Relaxed structures from a DFT study of these cases:
- Pt on Si's site in MoSi2 (I4/mmm)
- Pt on Mo's site in MoSi2 (I4/mmm)

They can include metastable forms and reference structures, such as a clean host or a free molecule. Learned potentials proposed many of the starting structures, and made any amorphous part.

A periodic cell (Mo74PtSi150), relaxed in r2SCAN:
225
Lattice="-16.0086 0 0 0 16.0086 0 -8.0043 8.0043 -11.7282" pbc="T T T"
Si -22.371 9.646 -10.431
Si -19.2 9.608 -10.436
Si -16.009 9.606 -10.441
Si -12.817 9.608 -10.436
Si -9.646 9.646 -10.431
Si -22.409 12.817 -10.436
Si -19.204 12.814 -10.441
Si -16.009 12.809 -10.44
Si -12.814 12.814 -10.441
Si -9.608 12.817 -10.436
Si -22.412 16.009 -10.441
Si -19.208 16.009 -10.44
Si -16.009 16.009 -10.44
Si -12.809 16.009 -10.44
Si -9.606 16.009 -10.441
Si -22.409 19.2 -10.436
Si -19.204 19.204 -10.441
Si -16.009 19.208 -10.44
Si -12.814 19.204 -10.441
Si -9.608 19.2 -10.436
Si -22.371 22.371 -10.431
Si -19.2 22.409 -10.436
Si -16.009 22.412 -10.441
Si -12.817 22.409 -10.436
Si -9.646 22.371 -10.431
Si -20.809 8.004 -9.118
Si -17.607 8.004 -9.105
Si -14.41 8.004 -9.105
Si -11.208 8.004 -9.118
Si -8.004 8.004 -9.052
Si -20.799 11.218 -9.099
Si -17.606 11.207 -9.106
Si -14.411 11.207 -9.106
Si -11.218 11.218 -9.099
Si -8.004 11.208 -9.118
Si -20.81 14.411 -9.106
Si -17.608 14.409 -9.105
Si -14.409 14.409 -9.105
Si -11.207 14.411 -9.106
Si -8.004 14.41 -9.105
Si -20.81 17.606 -9.106
Si -17.608 17.608 -9.105
Si -14.409 17.608 -9.105
Si -11.207 17.606 -9.106
Si -8.004 17.607 -9.105
Si -20.799 20.799 -9.099
Si -17.606 20.81 -9.106
Si -14.411 20.81 -9.106
Si -11.218 20.799 -9.099
Si -8.004 20.809 -9.118
Mo -19.209 6.403 -7.818
Mo -16.009 6.403 -7.819
Mo -12.808 6.403 -7.818
Mo -9.598 6.41 -7.835
Mo -6.41 6.41 -7.835
Mo -19.209 9.606 -7.818
Mo -16.009 9.605 -7.819
Mo -12.808 9.606 -7.818
Mo -9.598 9.598 -7.835
Mo -6.41 9.598 -7.835
Mo -19.21 12.807 -7.819
Mo -16.009 12.809 -7.815
Mo -12.807 12.807 -7.819
Mo -9.606 12.808 -7.818
Mo -6.403 12.808 -7.818
Mo -19.208 16.009 -7.815
Mo -16.009 16.009 -7.812
Mo -12.809 16.009 -7.815
Mo -9.605 16.009 -7.819
Mo -6.403 16.009 -7.819
Mo -19.21 19.21 -7.819
Mo -16.009 19.208 -7.815
Mo -12.807 19.21 -7.819
Mo -9.606 19.209 -7.818
Mo -6.403 19.209 -7.818
Si -17.61 4.803 -6.53
Si -14.408 4.803 -6.53
Si -11.206 4.803 -6.531
Si -8.004 4.798 -6.533
Si -4.803 4.803 -6.531
Si -17.608 8.004 -6.531
Si -14.409 8.004 -6.531
Si -11.21 8.004 -6.533
Si -8.004 8.004 -6.516
Si -4.798 8.004 -6.533
Si -17.61 11.205 -6.53
Si -14.408 11.205 -6.53
Si -11.206 11.206 -6.531
Si -8.004 11.21 -6.533
Si -4.803 11.206 -6.531
Si -17.61 14.407 -6.529
Si -14.407 14.407 -6.529
Si -11.205 14.408 -6.53
Si -8.004 14.409 -6.531
Si -4.803 14.408 -6.53
Si -17.61 17.61 -6.529
Si -14.407 17.61 -6.529
Si -11.205 17.61 -6.53
Si -8.004 17.608 -6.531
Si -4.803 17.61 -6.53
Si -19.21 6.403 -5.198
Si -16.009 6.404 -5.197
Si -12.807 6.403 -5.198
Si -9.606 6.403 -5.199
Si -6.403 6.403 -5.199
Si -19.21 9.605 -5.198
Si -16.009 9.604 -5.197
Si -12.807 9.605 -5.198
Si -9.606 9.606 -5.199
Si -6.403 9.606 -5.199
Si -19.21 12.807 -5.197
Si -16.009 12.803 -5.196
Si -12.807 12.807 -5.197
Si -9.605 12.807 -5.198
Si -6.403 12.807 -5.198
Si -19.215 16.009 -5.196
Si -16.009 16.009 -5.212
Si -12.803 16.009 -5.196
Si -9.604 16.009 -5.197
Si -6.404 16.009 -5.197
Si -19.21 19.21 -5.197
Si -16.009 19.215 -5.196
Si -12.807 19.21 -5.197
Si -9.605 19.21 -5.198
Si -6.403 19.21 -5.198
Mo -17.61 4.803 -3.91
Mo -14.407 4.803 -3.91
Mo -11.206 4.803 -3.909
Mo -8.004 4.805 -3.913
Mo -4.803 4.803 -3.909
Mo -17.61 8.004 -3.909
Mo -14.408 8.004 -3.909
Mo -11.204 8.004 -3.913
Mo -8.004 8.004 -3.916
Mo -4.805 8.004 -3.913
Mo -17.61 11.205 -3.91
Mo -14.407 11.205 -3.91
Mo -11.206 11.206 -3.909
Mo -8.004 11.204 -3.913
Mo -4.803 11.206 -3.909
Mo -17.603 14.414 -3.893
Mo -14.414 14.414 -3.893
Mo -11.205 14.407 -3.91
Mo -8.004 14.408 -3.909
Mo -4.803 14.407 -3.91
Mo -17.603 17.603 -3.893
Mo -14.414 17.603 -3.893
Mo -11.205 17.61 -3.91
Mo -8.004 17.61 -3.909
Mo -4.803 17.61 -3.91
Si -16.009 16.009 -2.676
Si -16.009 3.204 -2.61
Si -12.795 3.214 -2.629
Si -9.602 3.203 -2.622
Si -6.406 3.203 -2.622
Si -3.214 3.214 -2.629
Si -16.009 6.405 -2.624
Si -12.805 6.406 -2.622
Si -9.604 6.405 -2.623
Si -6.405 6.405 -2.623
Si -3.203 6.406 -2.622
Si -16.009 9.603 -2.624
Si -12.805 9.602 -2.622
Si -9.604 9.604 -2.623
Si -6.405 9.604 -2.623
Si -3.203 9.602 -2.622
Si -16.009 12.804 -2.61
Si -12.795 12.795 -2.629
Si -9.602 12.805 -2.622
Si -6.406 12.805 -2.622
Si -3.214 12.795 -2.629
Si -12.804 16.009 -2.61
Si -9.603 16.009 -2.624
Si -6.405 16.009 -2.624
Si -3.204 16.009 -2.61
Si -14.367 1.642 -1.298
Si -11.196 1.604 -1.292
Si -8.004 1.601 -1.287
Si -4.813 1.604 -1.292
Si -1.642 1.642 -1.298
Si -14.405 4.813 -1.292
Si -11.199 4.809 -1.287
Si -8.004 4.804 -1.289
Si -4.809 4.809 -1.287
Si -1.604 4.813 -1.292
Si -14.407 8.004 -1.287
Si -11.204 8.004 -1.289
Si -8.004 8.004 -1.289
Si -4.804 8.004 -1.289
Si -1.601 8.004 -1.287
Si -14.405 11.196 -1.292
Si -11.199 11.199 -1.287
Si -8.004 11.204 -1.289
Si -4.809 11.199 -1.287
Si -1.604 11.196 -1.292
Si -14.367 14.367 -1.298
Si -11.196 14.405 -1.292
Si -8.004 14.407 -1.287
Si -4.813 14.405 -1.292
Si -1.642 14.367 -1.298
Mo -12.793 0 0
Mo -9.61 0 0
Mo -6.399 0 0
Mo -3.215 0 0
Pt 0 0 0
Mo -12.807 3.202 0
Mo -9.604 3.204 0
Mo -6.405 3.204 0
Mo -3.202 3.202 0
Mo 0 3.215 0
Mo -12.805 6.405 0
Mo -9.603 6.405 0
Mo -6.405 6.405 0
Mo -3.204 6.405 0
Mo 0 6.399 0
Mo -12.805 9.604 0
Mo -9.603 9.603 0
Mo -6.405 9.603 0
Mo -3.204 9.604 0
Mo 0 9.61 0
Mo -12.807 12.807 0
Mo -9.604 12.805 0
Mo -6.405 12.805 0
Mo -3.202 12.807 0
Mo 0 12.793 0

A periodic cell (Mo75PtSi149), relaxed in r2SCAN:
225
Lattice="-16.0086 0 0 0 16.0086 0 -8.0043 8.0043 -11.7282" pbc="T T T"
Mo -20.8 8.007 -11.722
Mo -17.609 8.005 -11.727
Mo -14.419 8.007 -11.722
Mo -23.952 8.065 -11.678
Mo -11.267 8.065 -11.678
Mo -11.209 11.218 -11.722
Mo -8.001 11.218 -11.722
Mo -11.206 14.408 -11.727
Mo -8.004 14.408 -11.727
Mo -11.209 17.598 -11.722
Mo -8.001 17.598 -11.722
Mo -23.952 20.75 -11.678
Mo -11.267 20.75 -11.678
Mo -20.8 20.808 -11.722
Mo -17.609 20.811 -11.727
Mo -14.419 20.808 -11.722
Si -9.605 22.412 -10.532
Si -22.4 9.617 -10.424
Si -19.211 9.605 -10.439
Si -16.008 9.605 -10.439
Si -12.819 9.617 -10.424
Si -9.605 9.606 -10.43
Si -22.412 12.807 -10.439
Si -19.211 12.806 -10.443
Si -16.008 12.806 -10.443
Si -12.806 12.807 -10.439
Si -9.605 12.806 -10.437
Si -22.412 16.009 -10.439
Si -19.211 16.009 -10.443
Si -16.008 16.009 -10.443
Si -12.806 16.009 -10.439
Si -9.605 16.01 -10.437
Si -22.4 19.199 -10.424
Si -19.211 19.211 -10.439
Si -16.008 19.211 -10.439
Si -12.819 19.199 -10.424
Si -9.605 19.209 -10.43
Si -22.411 22.412 -10.43
Si -19.212 22.412 -10.437
Si -16.007 22.412 -10.437
Si -12.808 22.412 -10.43
Si -20.81 8.005 -9.103
Si -17.609 8.004 -9.107
Si -14.408 8.005 -9.103
Si -11.203 8.002 -9.109
Si -8.007 8.002 -9.109
Si -20.81 11.207 -9.108
Si -17.609 11.206 -9.111
Si -14.408 11.207 -9.108
Si -11.206 11.207 -9.103
Si -8.004 11.207 -9.103
Si -20.811 14.408 -9.111
Si -17.609 14.408 -9.115
Si -14.407 14.408 -9.111
Si -11.206 14.408 -9.107
Si -8.005 14.408 -9.107
Si -20.81 17.609 -9.108
Si -17.609 17.61 -9.111
Si -14.408 17.609 -9.108
Si -11.206 17.609 -9.103
Si -8.004 17.609 -9.103
Si -20.81 20.811 -9.103
Si -17.609 20.811 -9.107
Si -14.408 20.811 -9.103
Si -11.203 20.814 -9.109
Si -8.007 20.814 -9.109
Mo -19.208 6.403 -7.816
Mo -16.011 6.403 -7.816
Mo -12.812 6.403 -7.808
Mo -9.605 6.403 -7.82
Mo -6.398 6.403 -7.808
Mo -19.208 9.604 -7.819
Mo -16.01 9.604 -7.819
Mo -12.812 9.61 -7.809
Mo -9.605 9.61 -7.808
Mo -6.398 9.61 -7.809
Mo -19.217 12.8 -7.836
Mo -16.002 12.8 -7.836
Mo -12.806 12.809 -7.819
Mo -9.605 12.809 -7.816
Mo -6.404 12.809 -7.819
Mo -19.217 16.016 -7.836
Mo -16.002 16.016 -7.836
Mo -12.806 16.007 -7.819
Mo -9.605 16.007 -7.816
Mo -6.404 16.007 -7.819
Mo -19.208 19.211 -7.819
Mo -16.01 19.211 -7.819
Mo -12.812 19.205 -7.809
Mo -9.605 19.205 -7.808
Mo -6.398 19.205 -7.809
Si -17.609 14.408 -6.564
Si -17.609 4.801 -6.528
Si -14.409 4.802 -6.527
Si -11.207 4.802 -6.53
Si -8.003 4.802 -6.53
Si -4.802 4.802 -6.527
Si -17.609 8.006 -6.528
Si -14.409 8.005 -6.527
Si -11.207 8.005 -6.53
Si -8.003 8.005 -6.53
Si -4.802 8.005 -6.527
Si -17.609 11.208 -6.533
Si -14.41 11.209 -6.529
Si -11.207 11.207 -6.527
Si -8.003 11.207 -6.527
Si -4.8 11.209 -6.529
Si -14.409 14.408 -6.533
Si -11.208 14.408 -6.528
Si -8.003 14.408 -6.528
Si -4.801 14.408 -6.533
Si -17.609 17.608 -6.533
Si -14.41 17.607 -6.529
Si -11.207 17.609 -6.527
Si -8.003 17.609 -6.527
Si -4.8 17.607 -6.529
Si -19.209 6.403 -5.196
Si -16.01 6.403 -5.196
Si -12.809 6.403 -5.197
Si -9.605 6.403 -5.202
Si -6.402 6.403 -5.197
Si -19.21 9.608 -5.196
Si -16.009 9.608 -5.196
Si -12.814 9.612 -5.194
Si -9.605 9.607 -5.197
Si -6.397 9.612 -5.194
Si -19.211 12.807 -5.209
Si -16.008 12.807 -5.209
Si -12.81 12.807 -5.196
Si -9.605 12.809 -5.196
Si -6.4 12.807 -5.196
Si -19.211 16.009 -5.209
Si -16.008 16.009 -5.209
Si -12.81 16.008 -5.196
Si -9.605 16.007 -5.196
Si -6.4 16.008 -5.196
Si -19.21 19.207 -5.196
Si -16.009 19.207 -5.196
Si -12.814 19.203 -5.194
Si -9.605 19.208 -5.197
Si -6.397 19.203 -5.194
Mo -17.609 14.408 -4.082
Mo -17.609 4.805 -3.908
Mo -14.409 4.804 -3.907
Mo -11.206 4.802 -3.908
Mo -8.004 4.802 -3.908
Mo -4.801 4.804 -3.907
Mo -17.609 8.001 -3.908
Mo -14.409 8.003 -3.907
Mo -11.206 8.005 -3.908
Mo -8.004 8.005 -3.908
Mo -4.801 8.003 -3.907
Mo -17.609 11.195 -3.914
Mo -14.406 11.204 -3.915
Mo -11.205 11.208 -3.907
Mo -8.006 11.208 -3.907
Mo -4.804 11.204 -3.915
Mo -14.396 14.408 -3.914
Mo -11.203 14.408 -3.908
Mo -8.007 14.408 -3.908
Mo -4.814 14.408 -3.914
Mo -17.609 17.621 -3.914
Mo -14.406 17.611 -3.915
Mo -11.205 17.608 -3.907
Mo -8.006 17.608 -3.907
Mo -4.804 17.611 -3.915
Si -16.013 3.192 -2.618
Si -12.81 3.199 -2.62
Si -9.605 3.199 -2.621
Si -6.4 3.199 -2.62
Si -3.197 3.192 -2.618
Si -16.01 6.403 -2.618
Si -12.809 6.403 -2.621
Si -9.605 6.403 -2.623
Si -6.401 6.403 -2.621
Si -3.2 6.403 -2.618
Si -16.013 9.615 -2.618
Si -12.81 9.608 -2.62
Si -9.605 9.608 -2.621
Si -6.4 9.608 -2.62
Si -3.197 9.615 -2.618
Si -12.817 12.811 -2.618
Si -9.605 12.809 -2.618
Si -6.394 12.811 -2.618
Si -16.069 12.868 -2.6
Si -3.141 12.868 -2.6
Si -16.069 15.948 -2.6
Si -3.141 15.948 -2.6
Si -12.817 16.004 -2.618
Si -9.605 16.007 -2.618
Si -6.394 16.004 -2.618
Pt -1.601 14.408 -1.404
Si -14.415 1.593 -1.292
Si -11.208 1.598 -1.289
Si -8.002 1.598 -1.289
Si -4.795 1.593 -1.292
Si -1.601 1.579 -1.276
Si -14.411 4.8 -1.289
Si -11.206 4.802 -1.291
Si -8.004 4.802 -1.291
Si -4.8 4.8 -1.289
Si -1.601 4.798 -1.287
Si -14.411 8.007 -1.289
Si -11.206 8.005 -1.291
Si -8.004 8.005 -1.291
Si -4.8 8.007 -1.289
Si -1.601 8.009 -1.287
Si -14.415 11.214 -1.292
Si -11.208 11.209 -1.289
Si -8.002 11.209 -1.289
Si -4.795 11.214 -1.292
Si -1.601 11.228 -1.276
Si -14.429 14.408 -1.276
Si -11.211 14.408 -1.287
Si -7.999 14.408 -1.287
Si -4.781 14.408 -1.276
Mo -12.805 3.204 -0.001
Mo -9.605 3.201 -0.003
Mo -6.406 3.204 -0.001
Mo -12.807 6.403 -0.003
Mo -9.605 6.403 -0.006
Mo -6.403 6.403 -0.003
Mo -12.805 9.603 -0.001
Mo -9.605 9.606 -0.003
Mo -6.406 9.603 -0.001
